Relaxed crystal structures

NbIrSi (F-43m), relaxed in r2SCAN+rVV10:
{"group": "F-43m", "cell": {"a": 5.907}, "sites": [["Nb", "4b", 0.5, 0.5, 0.5], ["Ir", "4c", 0.25, 0.25, 0.25], ["Si", "4a", 0, 0, 0]]}

Os3IrAlSi3 (R3), no spin, relaxed in r2SCAN+rVV10:
{"group": "R3", "cell": {"a": 6.671, "c": 8.388}, "sites": [["Ir", "3a", 0, 0, 0.121], ["Os", "9b", 0.331, 0.4119, 0.2991], ["Al", "3a", 0, 0, 0.4127], ["Si", "9b", 0.7148, 0.6116, 0.1962]]}

ReOs3Si3As (R3), relaxed in r2SCAN+rVV10:
{"group": "R3", "cell": {"a": 6.829, "c": 8.307}, "sites": [["Re", "3a", 0, 0, 0.121], ["Os", "9b", 0.3439, 0.4233, 0.2806], ["As", "3a", 0, 0, 0.4083], ["Si", "9b", 0.7232, 0.6062, 0.1878]]}

OsSi (Pm-3m), relaxed in r2SCAN+rVV10:
{"group": "Pm-3m", "cell": {"a": 2.93}, "sites": [["Os", "1a", 0, 0, 0], ["Si", "1b", 0.5, 0.5, 0.5]]}

Os2ZrSi (Fm-3m), no spin, relaxed in r2SCAN+rVV10:
{"group": "Fm-3m", "cell": {"a": 6.207}, "sites": [["Os", "8c", 0.25, 0.25, 0.25], ["Zr", "4b", 0.5, 0.5, 0.5], ["Si", "4a", 0, 0, 0]]}

YOsIrSi (F-43m), relaxed in r2SCAN+rVV10:
{"group": "F-43m", "cell": {"a": 6.326}, "sites": [["Os", "4c", 0.25, 0.25, 0.25], ["Ir", "4d", 0.75, 0.75, 0.75], ["Y", "4b", 0.5, 0.5, 0.5], ["Si", "4a", 0, 0, 0]]}

FeSi (P213), no spin, relaxed in r2SCAN+rVV10:
{"group": "P2_13", "cell": {"a": 4.395}, "sites": [["Fe", "4a", 0.1131, 0.1131, 0.1131], ["Si", "4a", 0.4087, 0.4087, 0.4087]]}
